Relaxed surfaces of Ba2MgMoO6 (Fm-3m)

Miller indices refer to the conventional cell with roughly a = 8.1 Å. A slab's termination, or an adsorbate's site, needn't be the most stable one. Unless it was free, the lattice is the bulk crystal's, which may come from another functional.

A (110) slab (6 Ba, 3 Mg, 3 Mo and 18 O atoms), relaxed in r2SCAN:
30
Lattice="5.7262 0 0 0 8.0981 0 0 0 24.2537" pbc="T T F"
O 1.465 0 7.968
O 4.262 0 7.968
Mo 2.863 0 9.049
O 2.863 2.021 9.226
O 2.863 6.077 9.226
Ba 0 1.846 9.308
Ba 0 6.252 9.308
Mg 2.863 4.049 9.596
O 1.475 0 10.626
O 4.252 0 10.626
O 1.321 4.049 10.739
O 4.406 4.049 10.739
Mg 0 0 12.127
Ba 2.863 1.839 12.127
O 0 2.135 12.127
Mo 0 4.049 12.127
O 0 5.963 12.127
Ba 2.863 6.259 12.127
O 1.321 4.049 13.515
O 4.406 4.049 13.515
O 1.475 0 13.627
O 4.252 0 13.627
Mg 2.863 4.049 14.658
Ba 0 1.846 14.946
Ba 0 6.252 14.946
O 2.863 2.021 15.027
O 2.863 6.077 15.027
Mo 2.863 0 15.205
O 1.465 0 16.286
O 4.262 0 16.286

A (110) slab with H added as an adsorbate (12 Ba, 1 H, 6 Mg, 6 Mo and 36 O atoms, net moment 1 μB), relaxed in r2SCAN with the first 36 atoms held:
61
Lattice="5.7262 8.0981 0 -5.7262 8.0981 0 0 0 24.2537" pbc="T T F"
O -4.262 8.098 6.718
O -1.465 8.098 6.718
O 1.465 8.098 6.718
O 4.262 8.098 6.718
Mo -2.863 8.098 7.799
Mo 2.863 8.098 7.799
O -2.863 6.077 7.976
O 2.863 6.077 7.976
O -2.863 10.119 7.976
O 2.863 10.119 7.976
Ba 0 1.846 8.058
Ba 0 6.252 8.058
Ba 0 9.944 8.058
Ba 0 14.35 8.058
Mg -2.863 4.049 8.346
Mg 2.863 4.049 8.346
O -4.252 8.098 9.376
O -1.475 8.098 9.376
O 1.475 8.098 9.376
O 4.252 8.098 9.376
O -1.321 4.049 9.489
O 1.321 4.049 9.489
O -1.321 12.147 9.489
O 1.321 12.147 9.489
Mg 0 0 10.877
O 0 2.135 10.877
Mo 0 4.049 10.877
O 0 5.963 10.877
Ba -2.863 6.259 10.877
Ba 2.863 6.259 10.877
Mg 0 8.098 10.877
Ba -2.863 9.937 10.877
Ba 2.863 9.937 10.877
O 0 10.233 10.877
Mo 0 12.147 10.877
O 0 14.061 10.877
O 1.313 4.026 12.343
O -1.344 4.068 12.323
O -1.312 12.124 12.343
O 1.345 12.167 12.323
O 1.45 8.079 12.404
O 4.277 8.08 12.404
O -4.164 8.105 12.481
O -1.562 8.104 12.481
Mg 2.864 4.15 13.411
Mg 2.863 11.967 13.455
Ba -0.134 1.902 13.675
Ba -0.036 6.212 13.688
Ba 0.135 10 13.675
Ba 0.038 14.309 13.69
O 2.864 6.085 13.82
O 2.863 10.039 13.799
Mo 2.864 8.028 13.997
Mo -2.863 8.46 13.996
O -2.86 10.288 13.979
O -2.871 5.563 14.37
O -4.211 8.04 15.053
O -1.519 8.032 15.055
O 1.458 8.079 15.068
O 4.267 8.08 15.07
H -2.856 5.914 15.262

A (110) slab (12 Ba, 6 Mg, 6 Mo and 36 O atoms), relaxed in r2SCAN with the first 36 atoms held:
60
Lattice="5.7262 8.0981 0 -5.7262 8.0981 0 0 0 24.2537" pbc="T T F"
O -4.262 8.098 6.718
O -1.465 8.098 6.718
O 1.465 8.098 6.718
O 4.262 8.098 6.718
Mo -2.863 8.098 7.799
Mo 2.863 8.098 7.799
O -2.863 6.077 7.976
O 2.863 6.077 7.976
O -2.863 10.119 7.976
O 2.863 10.119 7.976
Ba 0 1.846 8.058
Ba 0 6.252 8.058
Ba 0 9.944 8.058
Ba 0 14.35 8.058
Mg -2.863 4.049 8.346
Mg 2.863 4.049 8.346
O -4.252 8.098 9.376
O -1.475 8.098 9.376
O 1.475 8.098 9.376
O 4.252 8.098 9.376
O -1.321 4.049 9.489
O 1.321 4.049 9.489
O -1.321 12.147 9.489
O 1.321 12.147 9.489
Mg 0 0 10.877
O 0 2.135 10.877
Mo 0 4.049 10.877
O 0 5.963 10.877
Ba -2.863 6.259 10.877
Ba 2.863 6.259 10.877
Mg 0 8.098 10.877
Ba -2.863 9.937 10.877
Ba 2.863 9.937 10.877
O 0 10.233 10.877
Mo 0 12.147 10.877
O 0 14.061 10.877
O -1.321 4.049 12.266
O 1.322 4.05 12.262
O -1.322 12.148 12.263
O 1.32 12.147 12.265
O -4.25 8.098 12.379
O -1.474 8.097 12.379
O 1.476 8.1 12.378
O 4.253 8.1 12.378
Mg -2.864 4.05 13.409
Mg 2.863 4.051 13.409
Ba 0.001 1.849 13.696
Ba 0.001 6.251 13.694
Ba -0.005 9.946 13.696
Ba -0.005 14.35 13.694
O -2.865 6.078 13.779
O 2.862 6.077 13.776
O -2.864 10.118 13.774
O 2.862 10.119 13.778
Mo -2.865 8.097 13.954
Mo 2.861 8.1 13.955
O -4.262 8.101 15.037
O -1.466 8.101 15.036
O 1.465 8.096 15.038
O 4.259 8.096 15.037

A (110) slab with OH added as an adsorbate (12 Ba, 1 H, 6 Mg, 6 Mo and 37 O atoms, net moment 1 μB), relaxed in r2SCAN with the first 36 atoms held:
62
Lattice="5.7262 8.0981 0 -5.7262 8.0981 0 0 0 24.2537" pbc="T T F"
O -4.262 8.098 6.718
O -1.465 8.098 6.718
O 1.465 8.098 6.718
O 4.262 8.098 6.718
Mo -2.863 8.098 7.799
Mo 2.863 8.098 7.799
O -2.863 6.077 7.976
O 2.863 6.077 7.976
O -2.863 10.119 7.976
O 2.863 10.119 7.976
Ba 0 1.846 8.058
Ba 0 6.252 8.058
Ba 0 9.944 8.058
Ba 0 14.35 8.058
Mg -2.863 4.049 8.346
Mg 2.863 4.049 8.346
O -4.252 8.098 9.376
O -1.475 8.098 9.376
O 1.475 8.098 9.376
O 4.252 8.098 9.376
O -1.321 4.049 9.489
O 1.321 4.049 9.489
O -1.321 12.147 9.489
O 1.321 12.147 9.489
Mg 0 0 10.877
O 0 2.135 10.877
Mo 0 4.049 10.877
O 0 5.963 10.877
Ba -2.863 6.259 10.877
Ba 2.863 6.259 10.877
Mg 0 8.098 10.877
Ba -2.863 9.937 10.877
Ba 2.863 9.937 10.877
O 0 10.233 10.877
Mo 0 12.147 10.877
O 0 14.061 10.877
O -1.401 4.054 12.156
O -1.34 12.143 12.25
O 1.288 4.051 12.286
O 1.32 12.145 12.308
O 1.495 8.047 12.37
O -4.337 8.137 12.362
O -1.519 8.146 12.387
O 4.313 8.069 12.364
Mg 2.842 4.051 13.403
Mg -2.762 4.053 13.548
O -2.942 6.231 13.705
Ba -0.016 9.959 13.682
O 2.783 9.979 13.712
Ba -0.014 14.333 13.715
Ba -0.082 1.969 13.837
Ba -0.074 6.146 13.79
O 2.85 6.062 13.769
O -2.871 10.137 13.777
Mo -2.876 8.132 14.013
Mo 2.787 8.074 14.001
O -1.355 4.071 14.976
O 4.232 8.062 15.025
O -4.316 8.161 15.036
O 1.41 8.047 15.088
O -1.495 8.132 15.096
H -1.575 4.106 15.909
